Relaxed surfaces of ZrHf3C3N (R3m)

Miller indices refer to the conventional cell with roughly a = 3.3 Å, c = 32.1 Å. A slab's termination, or an adsorbate's site, needn't be the most stable one. Unless it was free, the lattice is the bulk crystal's, which may come from another functional.

A (01-18) slab (15 C, 15 Hf, 5 N and 5 Zr atoms), relaxed in r2SCAN with the first 8 atoms held:
40
Lattice="3.2775 0 0 0 13.0923 0 0 0 24.32" pbc="T T F"
Hf 1.639 4.877 12.147
Zr 1.639 8.138 12.139
C 0 13.037 12.132
Hf 1.639 1.64 12.173
C 0 3.25 12.155
C 0 6.553 12.176
N 0 9.832 12.18
Hf 1.639 11.48 12.188
C 0 3.224 7.514
C 0 6.541 7.518
N 0 -0.001 7.6
Hf 1.639 1.654 7.641
Hf 1.639 4.892 7.613
Hf 1.639 8.144 7.619
C 0 9.849 7.552
Zr 1.639 11.431 7.653
C 1.639 1.592 9.809
C 1.639 4.885 9.817
C 1.639 8.176 9.828
N 1.639 11.473 9.809
Hf 0 0.032 9.888
Hf 0 3.278 9.877
Hf 0 6.51 9.864
Zr 0 9.766 9.876
Zr 0 6.487 14.439
Hf 0 9.855 14.444
Hf 0 0.008 14.45
C 1.639 1.62 14.499
Hf 0 3.239 14.451
C 1.639 4.904 14.52
N 1.639 8.191 14.538
C 1.639 11.413 14.47
Hf 1.639 8.197 16.648
Hf 1.639 1.607 16.705
Zr 1.639 4.866 16.72
N 0 6.59 16.747
C 0 9.758 16.741
Hf 1.639 11.454 16.689
C 0 3.268 16.818
C 0 13.054 16.789

A (0 1 -1 11) slab (36 C, 36 Hf, 12 N and 12 Zr atoms), relaxed in r2SCAN with the first 34 atoms held:
96
Lattice="6.5551 0 0 1.6388 14.9142 0 0 0 27.1984" pbc="T T F"
N 3.278 4.67 11.566
N 6.555 4.67 11.566
Hf 1.639 6.296 11.83
Hf 4.916 6.296 11.83
C 3.278 7.843 12.016
C 6.555 7.843 12.016
Hf 1.639 9.511 12.32
Hf 4.916 9.511 12.32
C 3.278 11.105 12.552
C 6.555 11.105 12.552
Hf 1.639 12.713 12.797
Hf 4.916 12.713 12.797
C 3.278 14.364 13.085
C 6.555 14.364 13.085
Zr 3.278 1.022 13.296
Zr 6.555 1.022 13.296
N 1.639 2.689 13.599
N 4.916 2.689 13.599
Hf 3.278 4.316 13.863
Hf 6.555 4.316 13.863
C 1.639 5.863 14.049
C 4.916 5.863 14.049
Hf 3.278 7.53 14.353
Hf 6.555 7.53 14.353
C 1.639 9.124 14.585
C 4.916 9.124 14.585
Hf 3.278 10.732 14.83
Hf 6.555 10.732 14.83
C 1.639 12.384 15.119
C 4.916 12.384 15.119
Zr 3.278 13.955 15.329
Zr 6.555 13.955 15.329
N 3.278 0.708 15.632
N 6.555 0.708 15.632
N 6.551 8.971 7.621
Hf 1.532 10.344 7.833
Hf 5.021 10.345 7.832
C 3.275 11.837 7.922
C 6.554 11.864 8.023
Hf 1.644 13.495 8.336
Hf 4.911 13.495 8.343
C 1.639 0.177 8.502
C 4.916 0.177 8.485
Hf 3.277 1.753 8.846
Hf 6.554 1.751 8.848
C 1.637 3.42 9.039
C 4.919 3.419 9.046
Zr 6.555 4.948 9.394
Zr 3.277 4.951 9.395
N 1.669 6.593 9.593
N 4.886 6.591 9.589
Hf 6.555 8.232 9.6
Hf 3.276 8.165 9.867
C 1.651 9.816 9.954
C 4.904 9.818 9.958
Hf 3.278 11.457 10.288
Hf 6.554 11.503 10.342
C 1.641 13.09 10.509
C 4.915 13.091 10.506
Hf 3.276 14.687 10.804
Hf 6.555 14.698 10.809
C 3.278 1.423 11.031
C 6.555 1.425 11.027
Zr 1.635 2.984 11.335
Zr 4.919 2.984 11.333
Hf 1.637 2.359 15.82
Hf 4.919 2.36 15.819
C 3.277 3.889 16.097
C 6.555 3.888 16.1
Hf 1.639 5.549 16.334
Hf 4.917 5.556 16.336
C 3.279 7.141 16.634
C 6.553 7.141 16.632
Hf 1.64 8.745 16.817
Hf 4.915 8.781 16.868
C 3.285 10.408 17.198
C 6.548 10.41 17.202
Zr 4.919 12.082 17.312
Zr 1.639 12.021 17.583
N 3.303 13.722 17.595
N 6.527 13.72 17.592
Hf 3.278 0.401 17.741
Hf 6.556 0.404 17.741
C 1.636 1.911 18.08
C 4.919 1.91 18.084
Hf 3.278 3.568 18.292
Hf 6.556 3.57 18.289
C 1.639 5.135 18.648
C 4.916 5.136 18.63
Hf 3.286 6.73 18.798
Hf 6.547 6.729 18.805
C 1.639 8.352 19.136
C 4.919 8.35 19.222
Zr 3.181 9.884 19.363
Zr 6.654 9.885 19.361
N 1.643 11.272 19.568

A (0 1 -1 11) slab (18 C, 18 Hf, 6 N and 6 Zr atoms), relaxed in r2SCAN with the first 18 atoms held:
48
Lattice="3.2775 0 0 1.6388 14.9142 0 0 0 26.8947" pbc="T T F"
Zr 1.639 3.002 11.262
N 3.278 4.67 11.566
Hf 1.639 6.296 11.83
C 3.278 7.843 12.016
Hf 1.639 9.511 12.32
C 3.278 11.105 12.552
Hf 1.639 12.713 12.797
C 3.278 14.364 13.085
Zr 3.278 1.022 13.296
N 1.639 2.689 13.599
Hf 3.278 4.316 13.863
C 1.639 5.863 14.049
Hf 3.278 7.53 14.353
C 1.639 9.124 14.585
Hf 3.278 10.732 14.83
C 1.639 12.384 15.119
Zr 3.278 13.955 15.329
N 3.278 0.708 15.632
N 3.278 8.928 7.699
Hf 1.639 10.194 7.811
C 3.278 11.932 8.018
Hf 1.639 13.428 8.318
C 1.639 0.209 8.499
Hf 3.278 1.73 8.814
C 1.639 3.435 9.031
Zr 3.278 4.976 9.365
N 1.639 6.555 9.595
Hf 3.278 8.225 9.626
C 1.639 9.83 9.997
Hf 3.278 11.466 10.295
C 1.639 13.094 10.515
Hf 3.278 14.688 10.795
C 3.278 1.429 11.011
Hf 1.639 2.356 15.819
C 3.278 3.885 16.097
Hf 1.639 5.551 16.336
C 3.278 7.135 16.632
Hf 1.639 8.766 16.842
C 3.278 10.401 17.223
Zr 1.639 12.082 17.376
N 3.278 13.708 17.588
Hf 3.278 0.405 17.739
C 1.639 1.912 18.089
Hf 3.278 3.559 18.29
C 1.639 5.144 18.643
Hf 3.278 6.707 18.795
C 1.639 8.384 19.181
Zr 3.278 9.834 19.351

A (01-15) slab (24 C, 24 Hf, 8 N and 8 Zr atoms), relaxed in r2SCAN with the first 24 atoms held:
64
Lattice="6.5551 0 0 1.6388 11.6831 0 0 0 25.3813" pbc="T T F"
Hf 1.639 1.557 10.75
Hf 4.916 1.557 10.75
C 1.639 11.648 11.08
C 4.916 11.648 11.08
Hf 3.278 10.073 11.417
Hf 6.555 10.073 11.417
C 1.639 8.404 11.712
C 4.916 8.404 11.712
Hf 3.278 6.888 12.076
Hf 6.555 6.888 12.076
N 1.639 5.272 12.395
N 4.916 5.272 12.395
Zr 3.278 3.603 12.691
Zr 6.555 3.603 12.691
C 1.639 2.057 13.041
C 4.916 2.057 13.041
Hf 3.278 0.408 13.345
Hf 6.555 0.408 13.345
C 3.278 10.498 13.675
C 6.555 10.498 13.675
Hf 1.639 8.923 14.012
Hf 4.916 8.923 14.012
C 3.278 7.254 14.308
C 6.555 7.254 14.308
Zr 3.279 5.61 7.554
C 1.768 4.252 7.886
C 4.788 4.252 7.887
Hf 6.555 2.736 8.212
Hf 3.277 2.62 8.287
C 1.621 1.09 8.484
C 4.935 1.089 8.48
Hf 1.641 11.214 8.902
Hf 4.913 11.182 8.894
C 6.552 9.545 9.123
C 3.281 9.553 9.11
N 3.277 6.388 9.62
Hf 1.61 8.06 9.559
Hf 4.945 8.055 9.564
N 6.555 6.472 9.921
Zr 1.606 4.804 10.055
Zr 4.95 4.8 10.056
C 3.278 3.182 10.446
C 6.555 3.199 10.376
Hf 1.64 5.733 14.587
Hf 4.916 5.733 14.587
N 6.554 4.169 14.979
N 3.278 4.103 15.058
Zr 1.689 2.391 15.314
Zr 4.865 2.394 15.314
C 3.278 0.829 15.63
C 6.555 0.897 15.832
Hf 3.301 10.882 15.871
Hf 6.532 10.887 15.864
C 1.636 9.33 16.306
C 4.919 9.344 16.281
Hf 3.277 7.725 16.481
Hf 6.558 7.766 16.494
C 1.667 6.13 16.876
C 4.885 6.13 16.884
Hf 6.555 4.679 17.02
Hf 3.277 4.56 17.11
N 1.472 3.099 17.499
N 5.081 3.098 17.497
Zr 6.553 1.779 17.834
